Relaxed structures: P-4m2 AlGaAs2(100) [zincblende (110)] on Fm-3m HfO2(110)

3 cells of AlGaAs2(100) on 4 of HfO2(110), with [011] along [1-10]; the film is strained by +2.9% and +2.6% in the plane and −1.4% along its normal. The learned potential PET-MAD placed the film on the substrate, for up to three pairs of terminations. DFT then relaxed up to 6 Å on each side of the interface, with the rest of the substrate held and the rest of the film rigid, and the same atoms of each slab alone.

The strained slab of P-4m2 AlGaAs2(100) [zincblende (110)] alone (18 Al, 36 As and 18 Ga atoms), relaxed in r2SCAN+rVV10:
72
Lattice="7.1247 0 0 0 10.0759 0 0 0 35.84" pbc="T T F"
As 5.355 2.375 6.886
As 0.607 5.732 6.888
As 2.982 9.092 6.888
Al 5.116 0.026 7.532
Al 0.365 3.382 7.531
Al 2.741 6.743 7.533
As 1.925 2.283 9.041
Ga 4.279 3.138 8.974
As 4.3 5.641 9.041
Ga 6.654 6.496 8.975
As 6.674 9 9.041
Ga 1.904 9.855 8.975
As 5.458 2.304 11.003
Al 0.697 3.152 11.025
As 0.709 5.661 11.004
Al 3.072 6.512 11.026
As 3.084 9.021 11.004
Al 5.447 9.87 11.026
As 1.91 2.301 12.991
Ga 4.268 3.147 12.992
As 4.285 5.66 12.991
Ga 6.643 6.506 12.992
As 6.66 9.019 12.991
Ga 1.894 9.865 12.992
As 5.479 2.275 14.962
Al 0.697 3.139 14.961
As 0.729 5.634 14.962
Al 3.071 6.498 14.961
As 3.104 8.992 14.962
Al 5.446 9.856 14.961
As 1.91 2.301 16.932
Ga 4.268 3.147 16.933
As 4.285 5.66 16.932
Ga 6.643 6.506 16.933
As 6.66 9.019 16.932
Ga 1.894 9.865 16.933
As 5.479 2.275 18.903
Al 0.697 3.139 18.902
As 0.729 5.634 18.903
Al 3.071 6.498 18.902
As 3.104 8.992 18.903
Al 5.446 9.856 18.902
As 1.91 2.301 20.873
Ga 4.268 3.147 20.874
As 4.285 5.66 20.873
Ga 6.643 6.506 20.874
As 6.66 9.019 20.873
Ga 1.894 9.865 20.874
As 5.479 2.275 22.844
Al 0.697 3.139 22.843
As 0.729 5.634 22.844
Al 3.071 6.498 22.843
As 3.104 8.992 22.844
Al 5.446 9.856 22.843
As 1.887 2.3 24.828
Ga 4.253 3.145 24.797
As 4.262 5.659 24.828
Ga 6.628 6.504 24.797
As 6.637 9.017 24.828
Ga 1.878 9.862 24.797
As 5.489 2.27 26.775
As 0.739 5.628 26.775
As 3.114 8.987 26.775
Al 0.705 3.133 26.865
Al 3.08 6.492 26.865
Al 5.455 9.85 26.865
Ga 1.543 0.017 28.272
Ga 3.918 3.375 28.272
Ga 6.293 6.734 28.272
As 1.786 2.365 28.946
As 4.161 5.724 28.946
As 6.536 9.083 28.946

The interface (18 Al, 36 As, 18 Ga, 44 Hf and 88 O atoms), relaxed in r2SCAN+rVV10:
204
Lattice="7.1247 0 0 0 10.0759 0 0 0 56" pbc="T T F"
O 1.782 1.212 6.668
O 5.344 1.212 6.668
O 1.782 3.824 6.666
O 5.344 3.824 6.666
O 1.782 6.25 6.668
O 5.344 6.25 6.668
O 1.782 8.862 6.666
O 5.344 8.862 6.666
Hf 0.001 5.034 6.923
Hf 3.563 5.034 6.923
Hf 0.001 10.072 6.923
Hf 3.563 10.072 6.923
Hf 1.783 2.517 8.321
Hf 5.345 2.517 8.321
Hf 1.783 7.554 8.321
Hf 5.345 7.554 8.321
O 0.001 1.262 8.493
O 3.563 1.262 8.493
O 0.002 3.763 8.492
O 3.564 3.763 8.492
O 0.001 6.3 8.493
O 3.563 6.3 8.493
O 0.002 8.801 8.492
O 3.564 8.801 8.492
Hf 3.561 0 10.345
Hf 7.124 0 10.345
O 1.782 1.262 10.273
O 5.344 1.262 10.273
O 1.782 3.783 10.273
O 5.344 3.783 10.273
Hf 3.561 5.038 10.345
Hf 7.124 5.038 10.345
O 1.782 6.3 10.273
O 5.344 6.3 10.273
O 1.782 8.821 10.273
O 5.344 8.821 10.273
O 0 1.259 12.058
O 3.562 1.259 12.058
Hf 1.781 2.519 12.058
Hf 5.343 2.519 12.058
O 0 3.779 12.058
O 3.562 3.779 12.058
O 0 6.297 12.058
O 3.562 6.297 12.058
Hf 1.781 7.557 12.058
Hf 5.343 7.557 12.058
O 0 8.816 12.058
O 3.562 8.816 12.058
Hf 0 0 13.839
Hf 3.562 0 13.839
O 1.781 1.259 13.839
O 5.343 1.259 13.839
O 1.781 3.779 13.839
O 5.343 3.779 13.839
Hf 0 5.038 13.839
Hf 3.562 5.038 13.839
O 1.781 6.297 13.839
O 5.343 6.297 13.839
O 1.781 8.816 13.839
O 5.343 8.816 13.839
O 0 1.259 15.621
O 3.562 1.259 15.621
Hf 1.781 2.519 15.621
Hf 5.343 2.519 15.621
O 0 3.779 15.621
O 3.562 3.779 15.621
O 0 6.297 15.621
O 3.562 6.297 15.621
Hf 1.781 7.557 15.621
Hf 5.343 7.557 15.621
O 0 8.816 15.621
O 3.562 8.816 15.621
Hf 0 0 17.402
Hf 3.562 0 17.402
O 1.781 1.259 17.402
O 5.343 1.259 17.402
O 1.781 3.779 17.402
O 5.343 3.779 17.402
Hf 0 5.038 17.402
Hf 3.562 5.038 17.402
O 1.781 6.297 17.402
O 5.343 6.297 17.402
O 1.781 8.816 17.402
O 5.343 8.816 17.402
O 0 1.259 19.183
O 3.562 1.259 19.183
Hf 1.781 2.519 19.183
Hf 5.343 2.519 19.183
O 0 3.779 19.183
O 3.562 3.779 19.183
O 0 6.297 19.183
O 3.562 6.297 19.183
Hf 1.781 7.557 19.183
Hf 5.343 7.557 19.183
O 0 8.816 19.183
O 3.562 8.816 19.183
O 1.788 4.006 20.825
O 1.764 9.034 20.834
Hf 3.516 0.035 20.897
Hf 0.023 0.053 20.916
O 5.353 6.432 20.894
O 1.761 1.442 21.027
O 5.35 1.422 20.98
O 5.338 3.926 21.017
Hf 3.569 5.023 20.96
Hf 7.123 5.002 20.98
O 5.344 8.963 21.023
O 1.808 6.473 21.129
Hf 5.35 7.586 22.63
O 0.086 3.514 22.695
O 3.461 3.533 22.731
O 0.084 8.646 22.748
O 3.447 8.626 22.67
O 3.594 1.044 22.759
O 7.051 1.03 22.828
Hf 5.358 2.413 22.935
O 3.91 6.081 22.933
O 6.883 6.123 22.923
Hf 1.755 2.293 22.996
Hf 1.754 7.442 22.984
Hf 3.555 9.862 24.331
O 5.346 3.931 24.448
Hf 3.452 4.765 24.425
O 1.864 6.044 24.364
O 5.279 8.591 24.441
O 1.774 0.998 24.538
Hf 0.147 4.83 24.501
Hf 7.071 9.84 24.461
O 5.286 1.079 24.614
O 1.815 3.598 24.68
O 1.795 8.68 24.694
O 6.843 5.74 26.094
As 3.811 5.533 27.278
As 6.34 8.981 27.33
As 1.42 2.221 27.372
Ga 6.141 6.461 27.581
Ga 3.575 3.195 27.947
Ga 1.284 9.982 28.054
Al 2.648 6.332 29.31
Al 5.157 9.757 29.342
Al 0.356 3.054 29.424
As 5.144 2.161 29.462
As 0.314 5.538 29.456
As 2.845 8.822 29.451
As 3.886 5.54 31.346
As 1.536 2.162 31.409
Ga 3.886 3.036 31.428
Ga 6.257 6.381 31.414
As 6.294 8.89 31.373
Ga 1.536 9.726 31.412
As 5.114 2.155 33.368
Al 0.332 3.019 33.368
As 0.365 5.514 33.368
Al 2.707 6.378 33.368
As 2.739 8.873 33.368
Al 5.082 9.737 33.368
As 1.546 2.182 35.338
Ga 3.904 3.028 35.339
As 3.921 5.54 35.338
Ga 6.279 6.386 35.339
As 6.295 8.899 35.338
Ga 1.529 9.745 35.339
As 5.114 2.155 37.309
Al 0.332 3.019 37.309
As 0.365 5.514 37.309
Al 2.707 6.378 37.309
As 2.739 8.873 37.309
Al 5.082 9.737 37.309
As 1.546 2.182 39.279
Ga 3.904 3.028 39.28
As 3.921 5.54 39.279
Ga 6.279 6.386 39.28
As 6.295 8.899 39.279
Ga 1.529 9.745 39.28
Al 0.332 3.019 41.25
Al 2.707 6.378 41.25
Al 5.082 9.737 41.25
As 5.114 2.155 41.25
As 0.365 5.514 41.25
As 2.739 8.873 41.25
As 1.546 2.182 43.22
Ga 3.904 3.028 43.221
As 3.921 5.54 43.22
Ga 6.279 6.386 43.221
As 6.295 8.899 43.22
Ga 1.529 9.745 43.221
As 5.101 2.184 45.201
Al 0.331 3.037 45.184
As 0.351 5.543 45.201
Al 2.706 6.396 45.184
As 2.726 8.901 45.201
Al 5.081 9.754 45.184
As 1.562 2.165 47.164
Ga 3.915 3.021 47.231
As 3.937 5.524 47.164
Ga 6.29 6.379 47.231
As 6.312 8.883 47.164
Ga 1.541 9.738 47.231
Al 0.008 3.257 48.683
Al 2.383 6.616 48.683
Al 4.758 9.975 48.683
As 4.994 2.251 49.319
As 0.244 5.61 49.319
As 2.619 8.968 49.319

The strained slab of P-4m2 AlGaAs2(100) [zincblende (110)] alone (18 Al, 36 As and 18 Ga atoms), relaxed in r2SCAN+rVV10:
72
Lattice="7.1247 0 0 0 10.0759 0 0 0 35.84" pbc="T T F"
As 1.398 2.22 6.893
As 3.772 5.579 6.893
As 6.147 8.937 6.893
Ga 3.529 3.23 7.568
Ga 5.904 6.589 7.568
Ga 1.154 9.947 7.568
Al 0.315 2.988 8.973
Al 2.69 6.347 8.973
Al 5.065 9.705 8.973
As 5.101 2.123 9.064
As 0.351 5.482 9.064
As 2.726 8.841 9.064
As 1.497 2.155 11.01
Ga 3.864 2.999 11.043
As 3.871 5.514 11.01
Ga 6.239 6.358 11.043
As 6.247 8.872 11.01
Ga 1.489 9.717 11.043
As 5.089 2.13 12.996
Al 0.307 2.994 12.996
As 0.339 5.489 12.996
Al 2.682 6.353 12.996
As 2.714 8.848 12.996
Al 5.056 9.711 12.996
As 1.52 2.156 14.966
Ga 3.879 3.002 14.967
As 3.895 5.515 14.966
Ga 6.253 6.361 14.967
As 6.27 8.874 14.966
Ga 1.504 9.72 14.967
As 5.089 2.13 16.937
Al 0.307 2.994 16.937
As 0.339 5.489 16.937
Al 2.682 6.353 16.937
As 2.714 8.848 16.937
Al 5.056 9.711 16.937
As 1.52 2.156 18.907
Ga 3.879 3.002 18.908
As 3.895 5.515 18.907
Ga 6.253 6.361 18.908
As 6.27 8.874 18.907
Ga 1.504 9.72 18.908
As 5.089 2.13 20.878
Al 0.307 2.994 20.878
As 0.339 5.489 20.878
Al 2.682 6.353 20.878
As 2.714 8.848 20.878
Al 5.056 9.711 20.878
As 1.52 2.156 22.848
Ga 3.879 3.002 22.849
As 3.895 5.515 22.848
Ga 6.253 6.361 22.849
As 6.27 8.874 22.848
Ga 1.504 9.72 22.849
As 5.075 2.159 24.829
Al 0.305 3.012 24.812
As 0.325 5.518 24.829
Al 2.68 6.37 24.812
As 2.7 8.876 24.829
Al 5.055 9.729 24.812
As 1.537 2.14 26.792
As 3.912 5.499 26.792
As 6.287 8.857 26.792
Ga 3.89 2.996 26.859
Ga 6.265 6.354 26.859
Ga 1.515 9.713 26.859
Al 7.107 3.232 28.311
Al 2.358 6.591 28.311
Al 4.733 9.949 28.311
As 4.968 2.226 28.948
As 0.218 5.585 28.948
As 2.593 8.943 28.948
